Relaxed structures from a DFT study of Au on Si's site next to interstitial F in Si (Fd-3m)

They can include metastable forms, forms that only their symmetry keeps from distorting, and reference structures, such as a clean host or a free molecule. Many lattices were held, and may come from another functional. Learned potentials proposed many of the starting structures, and made any amorphous part.

A supercell with the defect (1 Au, 1 F and 215 Si atoms, charge +2), relaxed in r2SCAN:
217
Lattice="16.3327 0 0 0 0 16.3327 0 -16.3327 0" pbc="T T T"
Si 0.678 -15.655 0.68
Si 6.127 -15.65 0.674
Si 11.567 -15.656 0.68
Si 3.405 -12.928 0.674
Si 8.848 -12.931 0.68
Si 14.289 -12.933 0.679
Si 0.683 -10.206 0.673
Si 6.124 -10.209 0.68
Si 11.565 -10.214 0.684
Si 3.402 -7.485 0.68
Si 8.842 -7.492 0.686
Si 14.283 -7.503 0.697
Si 0.677 -4.765 0.679
Si 6.118 -4.768 0.685
Si 11.553 -4.781 0.702
Si 8.829 -2.052 0.699
Si 14.283 -2.05 0.687
Si 3.4 -2.044 0.679
Si 4.774 -14.285 2.028
Si 10.211 -14.292 2.038
Si 15.653 -14.288 2.036
Si 2.048 -11.559 2.028
Si 7.489 -11.568 2.038
Si 12.931 -11.571 2.041
Si 4.765 -8.844 2.038
Si 10.207 -8.849 2.044
Si 15.652 -8.85 2.044
Si 2.041 -6.122 2.038
Si 7.484 -6.126 2.044
Si 4.762 -3.402 2.042
Si 15.651 -3.406 2.041
Si 2.045 -0.68 2.036
Si 7.482 -0.681 2.045
Si 12.927 -0.682 2.041
Si 12.926 -6.135 2.052
Si 10.199 -3.408 2.052
Si 8.854 -15.65 3.4
Si 14.291 -15.65 3.393
Si 3.417 -15.648 3.38
Si 0.685 -12.917 3.38
Si 6.131 -12.928 3.397
Si 11.567 -12.93 3.4
Si 3.406 -10.202 3.396
Si 8.847 -10.209 3.403
Si 14.286 -10.202 3.397
Si 0.683 -7.479 3.4
Si 6.124 -7.486 3.403
Si 11.565 -7.491 3.409
Si 3.403 -4.766 3.4
Si 8.842 -4.768 3.409
Si 14.29 -4.766 3.402
Si 0.683 -2.042 3.393
Si 6.13 -2.047 3.398
Si 11.567 -2.044 3.402
Si 2.073 -14.261 4.721
Si 4.778 -11.555 4.749
Si 15.67 -11.545 4.739
Si 4.787 -0.664 4.74
Si 15.656 -0.677 4.745
Si 7.5 -14.285 4.753
Si 12.93 -14.297 4.758
Si 10.212 -11.569 4.764
Si 2.048 -8.833 4.753
Si 7.489 -8.844 4.763
Si 12.931 -8.847 4.766
Si 4.764 -6.121 4.764
Si 10.208 -6.125 4.767
Si 15.646 -6.121 4.766
Si 2.036 -3.403 4.758
Si 7.486 -3.402 4.766
Si 12.927 -3.406 4.759
Si 10.212 -0.687 4.766
Si 0.707 -15.627 6.054
Si 6.148 -15.648 6.111
Si 11.573 -15.648 6.131
Si 3.421 -12.913 6.107
Si 8.853 -12.928 6.123
Si 14.264 -12.876 6.07
Si 0.685 -10.185 6.111
Si 6.131 -10.202 6.122
Si 11.567 -10.206 6.124
Si 3.405 -7.48 6.123
Si 8.848 -7.485 6.126
Si 14.289 -7.484 6.127
Si 0.684 -4.76 6.131
Si 6.127 -4.766 6.124
Si 11.57 -4.763 6.127
Si 3.456 -2.068 6.072
Si 8.849 -2.044 6.127
Si 14.296 -2.037 6.102
Si 15.698 -14.207 7.401
Si 2.122 -0.638 7.405
Si 4.806 -14.261 7.455
Si 10.21 -14.296 7.49
Si 7.5 -11.559 7.479
Si 12.93 -11.564 7.491
Si 2.074 -11.526 7.454
Si 4.774 -8.833 7.479
Si 10.211 -8.844 7.487
Si 15.654 -8.842 7.483
Si 2.037 -6.123 7.49
Si 7.49 -6.122 7.487
Si 12.929 -6.123 7.487
Si 4.769 -3.403 7.491
Si 10.21 -3.404 7.487
Si 15.617 -3.391 7.495
Si 7.491 -0.68 7.483
Si 12.942 -0.715 7.494
Si 14.234 -15.513 8.706
Si 0.815 -2.099 8.712
Si 8.847 -15.655 8.849
Si 3.473 -15.628 8.821
Si 0.708 -12.859 8.82
Si 6.148 -12.917 8.842
Si 11.574 -12.937 8.843
Si 3.417 -10.185 8.843
Si 8.854 -10.206 8.844
Si 14.291 -10.199 8.845
Si 0.678 -7.486 8.849
Si 6.127 -7.479 8.844
Si 3.396 -4.76 8.843
Si 6.134 -2.042 8.845
Si 11.568 -7.485 8.851
Si 8.848 -4.765 8.851
Si 14.279 -4.771 8.872
Si 11.562 -2.053 8.872
Au 0.219 -16.114 9.308
Si 7.491 -14.289 10.207
Si 12.942 -14.301 10.243
Si 2.125 -14.208 10.162
Si 10.212 -11.572 10.214
Si 15.657 -11.551 10.203
Si 4.788 -11.545 10.19
Si 2.045 -8.842 10.207
Si 7.483 -8.85 10.208
Si 12.927 -8.847 10.209
Si 10.18 -6.154 10.211
Si 4.761 -6.121 10.214
Si 15.646 -6.135 10.214
Si 12.855 -3.478 10.233
Si 2.033 -3.391 10.243
Si 7.487 -3.406 10.209
Si 4.783 -0.677 10.204
Si 10.197 -0.687 10.214
F 15.022 -1.273 10.835
Si 6.135 -15.65 11.57
Si 11.562 -15.679 11.582
Si 0.82 -15.514 11.626
Si 3.457 -12.876 11.596
Si 8.849 -12.933 11.571
Si 14.297 -12.909 11.563
Si 0.683 -10.199 11.569
Si 6.131 -10.202 11.574
Si 11.568 -10.208 11.57
Si 3.4 -7.484 11.571
Si 8.83 -7.503 11.577
Si 14.284 -7.492 11.577
Si 0.655 -4.771 11.581
Si 6.126 -4.766 11.57
Si 11.514 -4.82 11.6
Si 8.841 -2.05 11.577
Si 3.426 -2.037 11.564
Si 14.09 -2.236 11.769
Si 4.77 -14.297 12.93
Si 10.21 -14.292 12.931
Si 15.617 -14.301 12.918
Si 2.036 -11.564 12.93
Si 7.486 -11.571 12.929
Si 12.927 -11.565 12.933
Si 10.199 -8.857 12.934
Si 4.762 -8.847 12.929
Si 15.651 -8.847 12.933
Si 12.913 -6.152 12.947
Si 2.041 -6.123 12.931
Si 7.475 -6.135 12.934
Si 4.769 -3.406 12.934
Si 10.18 -3.422 12.948
Si 2.034 -0.715 12.918
Si 7.487 -0.682 12.933
Si 15.627 -3.477 13.005
Si 12.848 -0.709 13.012
Si 8.848 -15.656 14.293
Si 14.278 -15.679 14.298
Si 3.397 -15.649 14.287
Si 0.684 -12.937 14.286
Si 6.128 -12.93 14.293
Si 11.57 -12.933 14.29
Si 3.403 -10.206 14.293
Si 8.843 -10.214 14.295
Si 14.29 -10.208 14.292
Si 0.677 -7.485 14.292
Si 6.118 -7.491 14.295
Si 11.555 -7.507 14.306
Si 3.4 -4.763 14.29
Si 8.825 -4.781 14.307
Si 14.26 -4.819 14.346
Si 0.655 -2.053 14.298
Si 6.126 -2.044 14.293
Si 11.509 -2.076 14.352
Si 7.489 -14.292 15.649
Si 4.764 -11.569 15.649
Si 15.646 -11.572 15.648
Si 2.041 -8.844 15.649
Si 4.761 -0.687 15.648
Si 2.037 -14.296 15.65
Si 12.929 -14.292 15.65
Si 10.208 -11.573 15.652
Si 12.926 -8.857 15.661
Si 7.484 -8.849 15.653
Si 15.649 -6.154 15.68
Si 4.76 -6.125 15.652
Si 10.2 -6.134 15.66
Si 2.041 -3.404 15.65
Si 7.475 -3.408 15.662
Si 12.912 -3.422 15.68
Si 10.177 -0.685 15.683
Si 15.646 -0.687 15.663
